Relaxed structures from a DFT study of interstitial H near the interface of amorphous HfO2 on amorphous InGa3Zn2O8

They can include metastable forms and reference structures, such as a clean host or a free molecule. Learned potentials proposed many of the starting structures, and made any amorphous part.

A periodic cell (Ga30HHf40In10O160Zn20, net moment 1 μB), relaxed in r2SCAN:
261
Lattice="11 0 0 0 11 0 0 0 25.96" pbc="T T T"
Ga 0.86 4.793 0.229
O 0.629 1.297 0.372
Ga 1.817 9.316 0.557
O 4.273 10.963 0.648
O 4.516 5.692 0.72
O 0.568 7.986 0.782
O 3.464 8.429 0.904
Zn 4.77 1.86 1.003
O 10.268 5.787 0.953
In 9.713 2.425 1.089
O 7.684 9.94 1.305
Zn 7.279 0.834 1.71
O 1.838 5.486 1.688
O 7.177 5.85 1.707
Zn 7.085 7.953 1.79
In 9.78 9.809 1.822
O 1.029 10.335 1.921
Ga 1.397 1.281 2.122
O 6.23 2.604 2.127
Zn 5.725 4.553 2.122
Ga 4.5 9.759 2.093
O 3.154 2.011 2.167
O 0.582 3.036 2.349
Ga 0.508 6.758 2.27
O 9.055 7.774 2.305
O 9.324 0.849 2.453
Ga 8.891 5.592 2.536
In 3.462 6.755 2.479
O 8.884 3.708 2.553
Zn 2.65 3.819 2.713
O 5.234 8.067 2.846
O 5.758 0.048 2.966
O 1.702 7.854 3.143
O 4.241 4.901 3.381
O 3.334 10.154 3.468
Zn 7.557 2.83 3.642
O 10.585 5.791 3.56
Zn 4.041 0.993 3.713
Ga 1.491 9.66 3.73
Ga 0.166 4.062 3.869
O 1.171 0.769 4.037
O 10.306 9.65 3.971
O 8.162 6.07 4.273
In 10.082 0.805 4.495
In 9.063 7.961 4.481
Ga 6.746 10.67 4.458
O 1.896 4.251 4.559
Ga 5.45 7.906 4.705
O 7.104 8.904 4.673
O 8.008 1.022 4.901
O 3.445 6.9 4.874
O 10.238 2.978 5.026
O 6.588 3.584 5.079
O 3.68 2.011 5.239
Ga 3.452 5.055 5.171
Ga 7.2 5.212 5.541
O 1.609 9.33 5.587
O 5.876 6.456 5.712
O 5.864 0.283 5.953
In 1.887 1.322 6.002
Ga 2.743 8.035 6.122
Zn 5.056 2.928 6.159
O 4.559 8.723 6.319
O 10.814 0.372 6.533
O 9.724 7.946 6.45
Ga 7.454 1.168 6.742
Zn 0.005 9.362 6.673
Ga 10.425 3.447 6.793
O 4.062 4.547 6.849
Ga 4.717 10.422 7.076
O 1.037 2.712 7.325
O 7.91 5.237 7.27
O 10.51 5.196 7.292
O 3.018 0.08 7.371
Zn 5.642 7.273 7.401
O 6.303 2.369 7.568
O 9.072 2.36 7.561
Ga 9.106 6.659 7.609
O 2.012 7.464 7.712
O 8.309 10.811 7.762
Ga 9.933 0.677 8.195
O 7.387 7.697 8.223
Zn 0.91 5.915 8.284
O 5.756 10.457 8.582
In 7.68 3.659 8.672
O 0.371 9.907 8.656
Ga 4.199 4.712 8.773
Ga 7.425 9.48 8.81
O 4.526 6.697 8.876
Ga 2.181 10.418 8.877
Zn 1.736 2.755 9.039
Zn 5.48 1.543 9.149
O 3.75 2.923 9.159
O 10.187 6.97 9.205
Ga 2.828 7.441 9.442
O 3.434 9.235 9.545
O 5.993 4.66 9.619
O 2.344 5.522 9.632
O 1.968 0.858 9.973
O 9.911 1.085 10.041
Ga 10.706 8.762 9.999
O 7.168 2.107 10.09
O 8.925 9.418 10.115
In 6.311 6.691 10.164
O 8.851 4.224 10.463
O 6.379 8.886 10.452
O 1.321 7.91 10.603
Ga 4.826 9.935 10.645
Ga 9.529 5.947 10.663
O 4.873 0.751 10.782
O 1.078 3.24 10.784
Ga 8.302 0.98 10.99
Zn 0.493 0.577 11.125
In 3.364 2.063 11.165
O 8.125 6.939 11.18
Ga 1.813 4.898 11.451
Zn 7.216 3.513 11.55
Ga 7.894 8.876 11.622
O 3.509 4.076 11.74
O 10.926 5.463 11.736
O 0.127 9.72 11.836
O 5.07 6.727 11.865
In 10.247 3.228 12.019
O 7.653 10.753 12.198
O 4.42 9.42 12.356
O 8.378 2.134 12.507
Ga 4.762 5.096 12.506
Ga 1.173 8.159 12.488
O 2.079 6.432 12.83
O 0.084 1.407 12.881
O 2.892 1.089 12.957
O 6.25 4.157 13.009
Zn 5.615 8.135 13.158
O 1.272 3.922 13.339
O 7.5 8.368 13.321
Zn 10.492 10.584 13.429
O 10.618 7.613 13.504
Zn 3.438 10.322 13.632
O 9.687 4.25 13.83
Hf 0.152 5.668 13.899
Hf 7.444 0.806 14.066
Hf 1.687 2.183 14.065
O 2.163 8.683 14.081
O 4.292 5.264 14.366
Zn 9.073 8.375 14.36
O 5.813 2.053 14.702
Hf 3.169 6.932 14.681
O 8.929 10.551 14.7
O 4.924 7.951 14.967
Hf 5.71 4.044 15.058
O 0.433 10.594 15.128
O 8.585 2.069 15.305
O 1.636 5.723 15.34
O 6.134 10.617 15.271
O 3.157 2.597 15.501
O 3.301 10.659 15.546
O 7.302 5.12 15.649
O 10.089 5.913 15.717
H 7.874 6.888 15.71
O 0.581 2.026 15.755
Hf 9.137 4.099 15.812
O 8 7.823 15.991
Hf 9.999 0.784 16.11
Hf 4.641 1.036 16.094
Hf 1.626 9.414 16.162
Hf 6.074 8.872 16.448
O 2.75 7.636 16.616
O 0.021 8.071 16.756
O 10.968 4.001 17.035
O 5.445 3.861 17.068
Hf 0.694 6.144 17.09
Hf 1.866 2.93 17.18
O 5.526 7.105 17.537
O 10.055 10.325 17.528
O 5.963 1.117 17.617
O 8.423 4.172 17.72
Hf 9.203 8.412 17.797
O 7.49 9.562 17.839
O 3.515 1.804 17.88
O 9.575 1.77 17.879
Hf 6.814 5.499 17.888
O 4.923 9.622 17.937
O 2.152 10.056 17.914
O 2.184 4.774 18.007
Hf 3.689 7.97 18.47
O 1.072 1.72 18.596
O 8.249 6.767 18.625
Hf 5.282 2.735 18.846
Hf 10.061 3.576 18.897
O 10.749 5.688 18.901
O 1.671 7.441 19.002
Hf 6.43 10.854 19.222
Hf 2.679 0.437 19.331
Hf 10.1 0.363 19.267
O 6.094 4.636 19.503
O 10.146 8.364 19.55
O 3.854 6.337 19.67
O 6.936 1.987 19.804
Hf 1.784 5.547 19.939
O 4.641 0.853 19.979
O 3.264 9.325 20.104
O 8.378 10.702 20.078
O 0.793 10.707 20.187
O 0.727 3.839 20.319
O 8.845 4.459 20.252
O 4.165 3.362 20.449
O 9.852 2.019 20.473
Hf 9.474 6.417 20.459
Hf 1 8.703 20.544
O 6.15 9.685 20.932
O 2.356 1.542 21.147
Hf 4.734 5.238 21.236
Hf 7.608 3.19 21.29
O 0.417 6.722 21.266
O 8.053 7.616 21.286
Hf 0.552 2.24 21.551
O 2.655 5.528 21.76
Hf 8.125 9.557 21.806
Hf 4.379 8.984 21.884
O 10.283 9.411 21.922
Hf 4.192 1.952 22.036
O 6.644 4.833 22.016
O 5.296 7.116 22.007
O 2.286 8.373 22.17
O 9.155 5.664 22.447
O 6.216 2.083 22.491
O 4.219 10.905 22.517
O 8.687 2.782 22.947
O 4.239 3.922 22.924
Hf 7.249 6.616 22.946
O 0.464 3.441 23.125
Hf 1.624 6.691 23.107
O 0.423 0.888 23.234
O 7.23 8.642 23.48
O 8.683 10.703 23.471
Hf 10.672 10.094 23.745
Hf 9.636 4.353 23.899
O 0.305 8.136 23.949
O 3.159 1.661 24.013
O 4.291 8.871 24.016
Hf 7.091 2.151 24.406
O 3.115 6.32 24.403
O 0.314 5.736 24.529
O 5.806 5.918 24.461
Hf 3.911 10.807 24.562
O 6.063 0.255 24.662
Hf 1.26 2.145 24.669
O 8.502 6.46 24.709
Hf 4.141 4.442 24.824
O 1.909 10.229 24.935
O 8.026 3.863 25.093
Hf 7.5 9.926 25.146
O 5.415 2.947 25.39
Hf 10.186 7.309 25.409
Hf 4.65 7.411 25.374
O 10.668 3.452 25.521
O 2.325 3.78 25.481
O 9.606 9.365 25.501
Zn 7.196 5.429 25.823
O 8.204 1.214 25.854
O 6.314 8.34 25.943

A periodic cell (Ga30HHf40In10O160Zn20, charge -1), relaxed in r2SCAN:
261
Lattice="11 0 0 0 11 0 0 0 25.96" pbc="T T T"
O 6.231 8.415 0.025
Ga 0.872 4.846 0.151
O 0.65 1.341 0.394
Ga 1.797 9.372 0.548
O 4.277 10.991 0.669
O 4.507 5.747 0.752
O 10.268 5.839 0.928
O 0.456 8.119 0.85
O 3.42 8.455 0.916
Zn 4.778 1.887 0.979
In 9.771 2.439 1.102
O 7.707 9.964 1.299
O 1.82 5.513 1.649
Zn 7.299 0.851 1.691
O 7.176 5.85 1.692
Zn 7.069 7.967 1.769
In 9.794 9.796 1.807
Zn 5.694 4.574 2.048
O 1.064 10.378 1.954
Ga 1.423 1.291 2.14
O 6.223 2.621 2.133
Ga 4.497 9.767 2.088
O 3.171 2.031 2.187
Ga 0.503 6.775 2.248
O 9.001 7.772 2.34
O 0.601 3.031 2.396
O 9.353 0.85 2.469
Ga 8.888 5.619 2.517
In 3.464 6.759 2.462
O 8.912 3.728 2.554
Zn 2.622 3.846 2.694
O 5.226 8.073 2.86
O 5.778 0.053 2.972
O 1.71 7.844 3.149
O 4.236 4.892 3.377
O 10.587 5.806 3.547
O 3.356 10.156 3.494
Zn 7.549 2.879 3.606
Zn 4.068 1.006 3.707
Ga 1.512 9.65 3.734
Ga 0.153 4.076 3.887
O 10.311 9.626 3.971
O 1.18 0.753 4.078
O 8.172 6.039 4.284
In 10.089 0.786 4.5
In 9.058 7.942 4.489
Ga 6.75 10.64 4.457
O 1.889 4.283 4.562
Ga 5.442 7.872 4.715
O 7.098 8.875 4.694
O 8.025 0.954 4.938
O 3.47 6.892 4.878
O 10.236 2.966 5.033
O 6.606 3.546 5.094
Ga 3.465 5.04 5.165
O 3.684 1.973 5.266
Ga 7.214 5.18 5.546
O 1.617 9.3 5.595
O 5.893 6.425 5.72
O 5.86 0.228 5.961
In 1.91 1.234 6.024
Ga 2.757 8.01 6.137
Zn 5.065 2.895 6.173
O 4.574 8.676 6.347
O 9.735 7.89 6.455
O 10.817 0.315 6.555
Zn 0.014 9.305 6.692
Ga 7.446 1.085 6.762
Ga 10.446 3.397 6.804
O 4.074 4.521 6.842
Ga 4.747 10.365 7.113
O 1.061 2.65 7.308
O 10.538 5.143 7.303
O 7.94 5.184 7.266
Zn 5.663 7.218 7.421
O 3.034 10.995 7.391
O 6.312 2.309 7.564
O 9.091 2.308 7.562
Ga 9.117 6.611 7.63
O 2.035 7.419 7.719
O 8.314 10.737 7.776
Ga 9.921 0.625 8.2
O 7.408 7.641 8.237
Zn 0.922 5.87 8.311
O 5.789 10.404 8.606
In 7.689 3.597 8.664
O 0.393 9.803 8.662
Ga 4.199 4.654 8.786
O 4.547 6.646 8.886
Ga 7.443 9.413 8.874
Ga 2.201 10.316 8.9
Zn 1.779 2.655 9.015
O 3.777 2.85 9.141
Zn 5.457 1.52 9.178
O 10.193 6.901 9.221
Ga 2.854 7.375 9.459
O 6.009 4.615 9.576
O 2.375 5.446 9.605
O 3.469 9.165 9.581
O 1.952 0.767 9.953
O 9.9 0.996 10.027
Ga 10.716 8.691 10.033
O 7.173 2.036 10.064
In 6.321 6.631 10.2
O 8.935 9.328 10.153
O 8.851 4.172 10.427
O 6.409 8.821 10.492
O 1.341 7.82 10.595
Ga 9.546 5.879 10.7
Ga 4.854 9.876 10.714
O 4.828 0.697 10.785
O 1.142 3.126 10.753
Ga 8.296 0.919 11.007
Zn 0.488 0.454 11.12
In 3.3 1.985 11.221
O 8.136 6.865 11.204
Ga 1.841 4.78 11.449
Zn 7.208 3.471 11.52
O 3.551 4.016 11.679
O 10.967 5.299 11.684
Ga 7.933 8.805 11.722
O 0.112 9.604 11.839
O 5.07 6.689 11.869
In 10.258 3.151 12.021
O 7.61 10.685 12.179
O 4.491 9.362 12.421
O 8.338 2.109 12.477
Ga 4.721 5.069 12.535
Ga 1.146 8.02 12.494
O 10.971 1.294 12.781
O 2.118 6.311 12.822
O 2.789 0.92 12.934
O 6.225 4.115 12.946
Zn 5.686 8.051 13.214
O 1.28 3.723 13.312
O 10.584 7.384 13.351
O 7.585 8.252 13.427
Zn 10.427 10.398 13.459
Zn 3.425 10.203 13.68
O 9.706 4.196 13.819
Hf 0.225 5.535 13.889
Hf 7.358 0.825 14.059
Hf 1.52 1.926 14.095
O 2.074 8.607 14.082
O 4.311 5.247 14.378
O 8.95 10.819 14.597
O 5.652 2.013 14.681
Hf 3.165 6.922 14.733
Zn 8.955 7.661 14.672
Hf 5.757 4 15.024
O 4.904 7.936 14.978
O 0.589 10.857 15.031
O 6.129 10.606 15.268
O 8.38 2.156 15.355
O 1.673 5.633 15.369
O 2.965 2.374 15.511
O 7.365 4.993 15.552
H 9.388 8.879 15.648
O 3.311 10.525 15.581
O 0.287 2.274 15.698
O 10.096 5.949 15.656
Hf 9.158 4.048 15.818
Hf 9.919 0.857 16.072
Hf 4.595 0.964 16.121
Hf 1.508 9.463 16.211
O 7.614 7.464 16.408
Hf 6.103 8.83 16.466
O 2.708 7.676 16.612
O 0.131 8.04 16.854
O 5.395 3.99 16.991
O 10.969 4.092 17.122
Hf 0.73 6.153 17.111
Hf 1.814 2.971 17.156
O 10.269 10.369 17.417
O 5.972 1.251 17.588
O 5.349 7.222 17.637
Hf 9.14 8.439 17.598
O 8.443 4.305 17.732
Hf 6.907 5.751 17.683
O 7.567 9.742 17.766
O 9.49 1.791 17.875
O 3.518 1.888 17.9
O 2.191 10.037 17.943
O 2.212 4.795 18.042
O 4.964 9.768 17.951
O 1.058 1.71 18.508
Hf 3.645 8.106 18.461
O 8.28 6.849 18.741
Hf 5.312 2.912 18.762
Hf 10.027 3.617 18.916
O 10.766 5.752 18.945
O 1.658 7.499 19.036
Hf 10.075 0.335 19.206
Hf 6.414 10.957 19.162
Hf 2.714 0.492 19.317
O 6.065 4.848 19.373
O 10.13 8.529 19.483
O 3.799 6.474 19.714
O 6.936 2.144 19.772
Hf 1.773 5.601 19.949
O 4.67 0.939 19.989
O 3.274 9.451 20.122
O 8.337 10.803 20.085
O 0.784 10.814 20.208
O 0.738 3.846 20.311
O 8.891 4.52 20.325
O 9.88 2.02 20.419
O 4.215 3.446 20.415
Hf 9.455 6.512 20.44
Hf 0.94 8.779 20.497
O 6.132 9.736 20.879
O 2.401 1.589 21.117
Hf 4.771 5.335 21.117
Hf 7.601 3.263 21.283
O 0.39 6.806 21.284
O 8.06 7.694 21.342
Hf 0.57 2.215 21.489
O 2.644 5.562 21.768
Hf 8.064 9.641 21.777
Hf 4.384 9.045 21.865
O 10.243 9.466 21.917
Hf 4.242 2.004 21.972
O 6.648 4.915 21.973
O 5.291 7.176 22.017
O 2.288 8.439 22.145
O 6.245 2.131 22.509
O 9.123 5.742 22.549
O 4.276 10.963 22.532
O 8.724 2.761 22.905
O 4.262 3.954 22.884
Hf 7.218 6.694 22.96
O 0.505 3.421 23.094
Hf 1.639 6.774 23.061
O 0.436 0.905 23.224
O 7.085 8.753 23.443
O 8.642 10.752 23.476
Hf 10.635 10.142 23.719
Hf 9.712 4.308 23.797
O 3.186 1.709 24.015
O 0.335 8.214 23.973
O 4.242 8.916 24.026
Hf 7.121 2.217 24.406
O 3.085 6.344 24.42
O 0.294 5.784 24.489
O 5.774 5.962 24.473
Hf 3.939 10.859 24.559
O 6.089 0.326 24.726
Hf 1.29 2.145 24.655
Hf 4.144 4.472 24.75
O 8.376 6.8 24.791
O 8.037 3.998 24.962
O 1.931 10.323 24.963
Hf 7.482 9.921 25.122
O 5.439 3.017 25.406
Hf 4.603 7.448 25.363
Hf 10.177 7.355 25.377
O 10.68 3.486 25.506
O 2.332 3.81 25.453
O 9.594 9.438 25.489
Zn 7.229 5.516 25.786
O 8.234 1.356 25.9

A periodic cell (Ga30HHf40In10O160Zn20, charge -1), relaxed in r2SCAN:
261
Lattice="11 0 0 0 11 0 0 0 25.96" pbc="T T T"
O 6.239 8.445 0.041
Ga 0.876 4.847 0.171
O 0.641 1.334 0.379
Ga 1.805 9.366 0.551
O 4.28 10.996 0.665
O 4.507 5.751 0.764
O 10.284 5.839 0.938
O 0.478 8.107 0.863
O 3.428 8.462 0.923
Zn 4.786 1.892 0.977
In 9.751 2.449 1.086
O 7.726 9.967 1.324
Zn 7.305 0.861 1.707
O 1.83 5.521 1.666
O 7.177 5.86 1.707
Zn 7.081 7.974 1.772
In 9.81 9.801 1.812
O 1.07 10.385 1.947
Ga 1.418 1.305 2.125
O 6.226 2.629 2.143
Zn 5.7 4.579 2.066
Ga 4.507 9.776 2.086
O 3.171 2.038 2.174
Ga 0.511 6.78 2.266
O 9.014 7.768 2.349
O 0.598 3.044 2.375
O 9.36 0.865 2.461
Ga 8.89 5.63 2.533
In 3.468 6.768 2.474
O 8.913 3.739 2.554
Zn 2.627 3.85 2.689
O 5.232 8.083 2.861
O 5.782 0.065 2.964
O 1.713 7.86 3.162
O 4.236 4.893 3.381
O 3.365 10.171 3.49
Zn 7.558 2.887 3.619
O 10.59 5.811 3.557
Zn 4.067 1.023 3.7
Ga 1.521 9.675 3.726
Ga 0.15 4.076 3.875
O 10.309 9.645 3.97
O 1.183 0.777 4.062
O 8.177 6.05 4.304
In 10.091 0.801 4.49
In 9.057 7.959 4.492
Ga 6.753 10.665 4.454
O 1.884 4.271 4.559
Ga 5.456 7.895 4.71
O 7.103 8.901 4.696
O 8.025 0.988 4.921
O 3.464 6.893 4.87
O 10.227 2.973 5.024
O 6.611 3.561 5.104
Ga 3.454 5.043 5.158
O 3.686 2.004 5.252
Ga 7.209 5.195 5.564
O 1.616 9.336 5.582
O 5.89 6.448 5.717
O 5.858 0.272 5.943
In 1.9 1.294 6.008
Ga 2.746 8.032 6.099
Zn 5.065 2.912 6.177
O 4.561 8.708 6.317
O 10.816 0.353 6.54
O 9.73 7.923 6.455
Zn 0.013 9.339 6.673
Ga 7.46 1.131 6.75
Ga 10.417 3.417 6.794
O 4.071 4.542 6.831
Ga 4.724 10.404 7.074
O 1.041 2.692 7.305
O 7.92 5.198 7.29
O 10.508 5.173 7.255
O 3.02 0.047 7.374
Zn 5.626 7.245 7.41
O 6.312 2.33 7.572
O 9.078 2.331 7.575
Ga 9.094 6.638 7.617
O 2.004 7.456 7.676
O 8.317 10.773 7.756
Ga 9.934 0.635 8.206
O 7.387 7.668 8.197
Zn 0.889 5.91 8.251
O 0.371 9.862 8.642
O 5.78 10.419 8.559
In 7.67 3.615 8.708
Ga 4.176 4.679 8.767
Ga 7.426 9.439 8.821
O 4.514 6.684 8.879
Ga 2.181 10.381 8.886
Zn 1.724 2.689 9.027
O 3.741 2.876 9.106
Zn 5.489 1.502 9.157
O 10.182 6.921 9.197
Ga 2.816 7.419 9.408
O 5.968 4.641 9.542
O 2.328 5.489 9.548
O 3.443 9.203 9.531
O 1.941 0.813 9.967
O 9.924 1.025 10.038
Ga 10.693 8.738 10.007
O 7.164 2.058 10.103
O 8.912 9.374 10.097
In 6.32 6.643 10.159
O 6.383 8.839 10.447
O 8.788 4.189 10.489
O 1.322 7.878 10.561
O 4.814 0.693 10.736
Ga 9.528 5.886 10.675
Ga 4.829 9.879 10.674
O 1.09 3.18 10.759
Ga 8.311 0.93 10.988
O 8.139 6.91 11.142
Zn 0.509 0.526 11.183
In 3.354 2.065 11.151
Ga 1.814 4.869 11.373
Zn 7.232 3.46 11.649
O 3.503 4.099 11.61
O 10.951 5.351 11.667
Ga 7.907 8.852 11.657
O 0.075 9.655 11.809
O 5.18 6.615 11.892
In 10.304 3.143 12.109
O 7.63 10.712 12.169
O 4.44 9.331 12.371
O 8.423 2.081 12.498
Ga 4.775 4.995 12.523
Ga 1.141 8.09 12.46
O 2.08 6.371 12.761
O 2.919 1.064 12.903
O 0.099 1.304 12.925
O 5.988 3.735 13.012
Zn 5.678 8.048 13.173
O 1.247 3.77 13.337
O 10.588 7.465 13.345
O 7.574 8.264 13.338
Zn 10.344 10.441 13.436
Zn 3.414 10.275 13.59
O 9.621 4.269 13.797
Hf 0.209 5.55 13.845
O 2.109 8.651 14.028
Hf 7.427 0.905 14.091
Hf 1.756 2.063 14.145
O 4.222 5.261 14.292
Zn 9.026 7.69 14.47
Hf 3.147 6.928 14.649
O 8.85 10.704 14.672
O 5.687 1.836 14.915
O 4.916 7.893 14.943
O 0.295 10.506 15.119
Hf 5.241 3.769 15.201
O 6.169 10.461 15.239
O 8.537 2.15 15.332
O 1.648 5.701 15.315
O 3.056 10.811 15.416
O 3.138 2.876 15.471
O 6.946 4.758 15.541
O 10.117 5.992 15.54
O 0.676 1.912 15.843
Hf 8.89 4.306 15.81
Hf 9.944 0.824 16.08
O 8.086 8.063 16.071
Hf 1.534 9.408 16.161
Hf 4.742 0.547 16.281
Hf 6.207 8.724 16.359
O 2.711 7.654 16.577
H 8.367 5.899 16.769
O 10.995 8.063 16.817
O 10.916 4.042 16.978
Hf 0.643 6.14 17.041
Hf 1.888 2.956 17.191
O 5.236 3.978 17.22
O 4.755 9.745 17.497
O 9.914 10.333 17.517
O 5.514 7.147 17.568
O 6.065 1.142 17.705
O 3.53 1.744 17.831
O 8.308 3.946 17.798
Hf 6.85 5.491 17.785
Hf 9.078 8.428 17.821
O 9.647 1.756 17.881
O 2.076 10.092 17.903
O 2.148 4.815 17.991
O 7.335 9.52 18.053
Hf 3.706 8.02 18.388
O 1.118 1.77 18.669
Hf 10.036 3.584 18.843
O 8.164 6.804 18.824
Hf 5.309 2.756 18.857
O 10.737 5.735 18.882
O 1.717 7.498 19.028
Hf 10.171 0.367 19.241
Hf 2.712 0.456 19.318
Hf 6.551 10.961 19.333
O 6.233 4.575 19.587
O 3.891 6.349 19.611
O 10.151 8.398 19.591
O 6.98 2.006 19.874
Hf 1.801 5.595 19.911
O 4.673 0.901 19.999
O 3.454 9.372 20.014
O 8.462 10.767 20.149
O 0.847 10.719 20.212
O 0.768 3.895 20.329
O 8.948 4.478 20.326
O 9.92 2.027 20.431
O 4.165 3.407 20.439
Hf 9.453 6.463 20.46
Hf 0.959 8.717 20.519
O 6.209 9.767 20.994
O 2.4 1.539 21.151
Hf 7.563 3.329 21.249
Hf 4.765 5.298 21.175
O 0.419 6.747 21.289
O 8.108 7.693 21.396
Hf 0.603 2.275 21.481
O 2.697 5.604 21.735
Hf 4.42 9.037 21.853
Hf 8.161 9.631 21.859
Hf 4.214 1.996 22.02
O 5.307 7.18 22
O 10.31 9.451 21.979
O 6.628 4.931 22.082
O 2.322 8.431 22.108
O 6.214 2.156 22.52
O 9.129 5.729 22.548
O 4.257 10.95 22.534
O 8.687 2.806 22.896
O 4.23 3.966 22.911
Hf 7.242 6.703 22.989
O 0.511 3.45 23.108
Hf 1.659 6.764 23.066
O 0.454 0.933 23.229
O 7.151 8.757 23.503
O 8.708 10.769 23.524
Hf 9.704 4.307 23.81
Hf 10.716 10.154 23.77
O 3.196 1.704 24.034
O 0.397 8.207 23.999
O 4.259 8.906 24.023
Hf 7.118 2.224 24.389
O 3.105 6.349 24.42
O 0.318 5.781 24.495
O 5.789 5.978 24.505
Hf 3.949 10.846 24.558
O 6.088 0.327 24.707
Hf 1.293 2.163 24.658
Hf 4.151 4.487 24.786
O 8.416 6.747 24.803
O 8.063 3.964 25.022
O 1.92 10.308 24.954
Hf 7.514 9.965 25.154
O 5.448 3.025 25.41
Hf 10.207 7.347 25.384
Hf 4.625 7.46 25.379
O 10.691 3.488 25.512
O 2.344 3.816 25.478
O 9.631 9.429 25.513
Zn 7.244 5.495 25.806
O 8.218 1.317 25.892
